Relaxed structures: P-421c Pd4S(001) on Im-3m W(100)

2 cells of Pd4S(001) on 5 of W(100), with [110] along [02-1]; the film is strained by −2.8% and −2.8% in the plane and +4.3% along its normal. The learned potential PET-MAD placed the film on the substrate, for up to three pairs of terminations. DFT then relaxed up to 6 Å on each side of the interface, with the rest of the substrate held and the rest of the film rigid, and the same atoms of each slab alone.

The interface (40 Pd, 10 S and 40 W atoms), relaxed in r2SCAN+rVV10:
90
Lattice="3.1589 6.3177 0 -6.3177 3.1589 0 0 0 40.32" pbc="T T F"
W -1.573 1.579 7.146
W -4.732 4.738 7.146
W -1.573 4.738 7.146
W 1.586 4.738 7.146
W -1.573 7.897 7.146
W -6.315 3.159 8.541
W -3.156 3.159 8.541
W 0.002 3.159 8.541
W -3.156 6.318 8.541
W 0.002 6.318 8.541
W -1.579 1.58 10.191
W -4.738 4.738 10.191
W -1.579 4.738 10.191
W 1.58 4.738 10.191
W -1.579 7.897 10.191
W 0 0 11.735
W -3.159 3.159 11.735
W 0 3.159 11.735
W -3.159 6.318 11.735
W 0 6.318 11.735
W -1.578 1.579 13.325
W -4.737 4.741 13.326
W -1.581 4.738 13.324
W 1.579 4.739 13.322
W -1.579 7.897 13.325
W -6.315 3.163 14.916
W -3.153 3.159 14.915
W 0.002 3.156 14.915
W -3.158 6.319 14.902
W 0.003 6.317 14.909
W -1.576 1.576 16.505
W -4.729 4.743 16.503
W -1.582 4.74 16.507
W 1.582 4.742 16.501
W -1.58 7.894 16.496
W -3.187 6.346 17.976
W 0.018 6.299 17.994
W -3.186 3.11 18.052
W -0.013 3.122 18.052
W -6.228 3.209 18.075
Pd -1.59 1.528 19.506
Pd -1.624 4.784 19.457
Pd 1.586 4.775 19.491
Pd -1.585 7.815 19.482
Pd -4.645 4.8 19.562
Pd -6.222 3.122 21.04
Pd 0.001 3.135 21.024
Pd -3.187 3.052 21.076
Pd -0.06 6.451 21.239
Pd -3.154 6.424 21.341
S -1.68 4.7 21.768
S 1.596 4.884 21.981
Pd -1.484 1.659 22.713
Pd -4.716 4.512 22.736
Pd -1.033 8.136 23.455
Pd 0.586 3.604 23.738
Pd -2.212 4.144 23.892
Pd 2.627 5.704 23.892
S -0.026 1.56 24.594
S -1.602 6.305 24.69
Pd -2.125 1.931 25.564
Pd -4.373 3.98 25.569
Pd 0.365 5.559 25.569
Pd -3.704 6.669 25.564
Pd 0.194 2.866 26.678
Pd -1.959 4.623 26.68
Pd 2.779 6.202 26.68
Pd -1.385 7.604 26.678
S -3.25 2.953 27.583
S 1.488 4.532 27.583
Pd -1.578 1.654 28.471
Pd -4.922 4.253 28.468
Pd -0.184 5.833 28.468
Pd -3.157 6.392 28.471
Pd 0.477 3.433 29.559
Pd -2.243 4.051 29.564
Pd 2.495 5.631 29.564
Pd -1.103 8.171 29.559
S -0.098 1.376 30.426
S -1.678 6.114 30.426
Pd -2.119 1.907 31.439
Pd -4.394 3.986 31.44
Pd 0.344 5.566 31.44
Pd -3.699 6.645 31.439
Pd 0.151 2.852 32.408
Pd -1.928 4.623 32.41
Pd 2.81 6.202 32.41
Pd -1.428 7.59 32.408
S -3.258 2.946 33.208
S 1.48 4.525 33.208

The strained slab of P-421c Pd4S(001) alone (40 Pd and 10 S atoms), relaxed in r2SCAN+rVV10:
50
Lattice="3.1589 6.3177 0 -6.3177 3.1589 0 0 0 26.88" pbc="T T F"
Pd -2.101 1.911 6.718
Pd -4.394 3.981 6.718
Pd 0.344 5.561 6.717
Pd -3.68 6.649 6.718
Pd 0.197 2.787 7.766
Pd -1.953 4.685 7.776
Pd 2.785 6.264 7.776
Pd -1.383 7.526 7.766
S -3.25 2.946 8.397
S 1.488 4.525 8.396
Pd -1.616 1.701 9.545
Pd -4.87 4.21 9.544
Pd -0.132 5.789 9.544
Pd -3.196 6.439 9.545
Pd 0.483 3.389 10.655
Pd -2.232 4.1 10.664
Pd 2.507 5.679 10.664
Pd -1.097 8.127 10.655
S -0.082 1.375 11.538
S -1.661 6.114 11.538
Pd -2.119 1.925 12.45
Pd -3.699 6.664 12.45
Pd -4.368 3.974 12.456
Pd 0.371 5.554 12.456
Pd 0.2 2.861 13.564
Pd -1.954 4.618 13.566
Pd 2.785 6.197 13.566
Pd -1.38 7.599 13.564
S -3.245 2.947 14.47
S 1.494 4.527 14.47
Pd -1.572 1.649 15.357
Pd -4.916 4.248 15.355
Pd -0.178 5.828 15.355
Pd -3.152 6.387 15.357
Pd 0.482 3.428 16.445
Pd -1.097 8.166 16.445
Pd -2.237 4.046 16.45
Pd 2.501 5.626 16.45
S -0.092 1.37 17.312
S -1.672 6.109 17.312
Pd -2.114 1.902 18.326
Pd -4.389 3.981 18.326
Pd 0.35 5.56 18.326
Pd -3.693 6.64 18.326
Pd 0.157 2.847 19.294
Pd -1.922 4.617 19.296
Pd 2.816 6.197 19.296
Pd -1.422 7.585 19.294
S -3.252 2.941 20.094
S 1.486 4.52 20.094

The interface (40 Pd, 10 S and 40 W atoms), relaxed in r2SCAN+rVV10:
90
Lattice="3.1589 6.3177 0 -6.3177 3.1589 0 0 0 40.32" pbc="T T F"
W -1.573 1.579 7.303
W -4.732 4.738 7.303
W -1.573 4.738 7.303
W 1.586 4.738 7.303
W -1.573 7.897 7.303
W -6.315 3.159 8.698
W -3.156 3.159 8.698
W 0.002 3.159 8.698
W -3.156 6.318 8.698
W 0.002 6.318 8.698
W -1.579 1.58 10.349
W -4.738 4.738 10.349
W -1.579 4.738 10.349
W 1.58 4.738 10.349
W -1.579 7.897 10.349
W 0 0 11.893
W -3.159 3.159 11.893
W 0 3.159 11.893
W -3.159 6.318 11.893
W 0 6.318 11.893
W -1.573 1.583 13.48
W -4.734 4.738 13.479
W -1.586 4.744 13.487
W 1.578 4.74 13.481
W -1.578 7.9 13.487
W 0.001 3.163 15.049
W -6.306 3.159 15.065
W -3.155 3.163 15.081
W -3.159 6.314 15.061
W -0.005 6.326 15.078
W -1.557 1.59 16.619
W -4.724 4.719 16.65
W 1.557 4.733 16.637
W -1.592 4.769 16.67
W -1.569 7.908 16.689
W -3.154 6.422 18.143
W -0.061 3.227 18.164
W 2.997 6.271 18.195
W -3.016 2.996 18.257
W 0.148 6.41 18.322
Pd -4.713 4.779 19.41
Pd -1.648 4.915 19.638
Pd -1.683 7.887 19.739
Pd 1.47 4.368 19.988
S 1.74 6.72 20.174
Pd -0.621 2.545 20.671
S -3.156 3.081 20.755
Pd -0.116 6.14 21.526
Pd -2.986 6.559 21.659
Pd -4.713 4.481 21.943
Pd 2.566 6.024 22.457
Pd -1.997 4.181 22.558
Pd 0.734 3.758 22.744
Pd -0.985 8.337 22.828
S -1.443 6.197 23.532
S 0.142 1.675 23.698
Pd -1.904 2.238 24.507
Pd 0.633 5.875 24.512
Pd -3.412 7.018 24.477
Pd -4.082 4.286 24.613
Pd -0.108 0.182 25.623
Pd 0.463 3.163 25.621
Pd -1.688 4.92 25.623
Pd -1.117 7.902 25.621
S -2.987 3.254 26.525
S 1.751 4.833 26.525
Pd -1.32 1.959 27.426
Pd -4.65 4.549 27.432
Pd 0.089 6.128 27.432
Pd -2.9 6.698 27.426
Pd -4.037 2.145 28.449
Pd 0.701 3.724 28.449
Pd -2.05 4.31 28.781
Pd 2.688 5.89 28.781
S 0.126 1.714 29.331
S -1.453 6.452 29.331
Pd -1.931 1.784 30.213
Pd -3.51 6.522 30.213
Pd -4.481 3.936 30.407
Pd 0.258 5.515 30.407
Pd 0.409 3.009 31.456
Pd -1.17 7.748 31.456
Pd -2.094 4.071 31.716
Pd 2.644 5.65 31.716
Pd -1.558 1.435 32.882
Pd -3.137 6.173 32.882
S -3.367 2.766 33.07
Pd -5.1 4.189 33.051
S 1.371 4.346 33.07
Pd -0.361 5.768 33.051

The strained slab of P-421c Pd4S(001) alone (40 Pd and 10 S atoms), relaxed in r2SCAN+rVV10:
50
Lattice="3.1589 6.3177 0 -6.3177 3.1589 0 0 0 26.88" pbc="T T F"
S -2.485 2.934 6.818
S -4.039 7.661 6.805
Pd 0.803 2.817 6.934
Pd -0.772 7.545 6.938
Pd -5.979 3.222 7.094
Pd -1.247 4.8 7.103
Pd -3.806 4.193 8.19
Pd 0.947 5.758 8.17
Pd -1.208 1.978 8.471
Pd -2.779 6.72 8.479
Pd -3.717 1.918 9.59
Pd 1.023 3.493 9.585
Pd -1.601 4.342 9.788
Pd -3.18 9.086 9.784
S 0.119 1.703 10.56
S -1.46 6.44 10.56
Pd -4.074 4.275 11.242
Pd 0.666 5.852 11.232
Pd -1.853 2.239 11.537
Pd -3.433 6.981 11.535
Pd -0.108 0.232 12.549
Pd 0.462 3.214 12.547
Pd -1.688 4.971 12.549
Pd -1.117 7.952 12.547
S -2.987 3.304 13.451
S 1.751 4.884 13.451
Pd -1.32 2.01 14.352
Pd -4.65 4.599 14.358
Pd 0.088 6.179 14.358
Pd -2.9 6.748 14.352
Pd -4.037 2.195 15.375
Pd 0.701 3.775 15.375
Pd -2.051 4.361 15.707
Pd 2.688 5.94 15.707
S 0.126 1.764 16.257
S -1.454 6.503 16.257
Pd -1.931 1.834 17.139
Pd -3.511 6.572 17.139
Pd -4.481 3.986 17.333
Pd 0.257 5.566 17.333
Pd 0.409 3.06 18.383
Pd -1.17 7.798 18.383
Pd -2.094 4.122 18.642
Pd 2.644 5.701 18.642
Pd -1.558 1.485 19.808
Pd -3.137 6.224 19.808
S -3.367 2.817 19.996
Pd -5.1 4.239 19.977
S 1.371 4.396 19.996
Pd -0.362 5.818 19.977
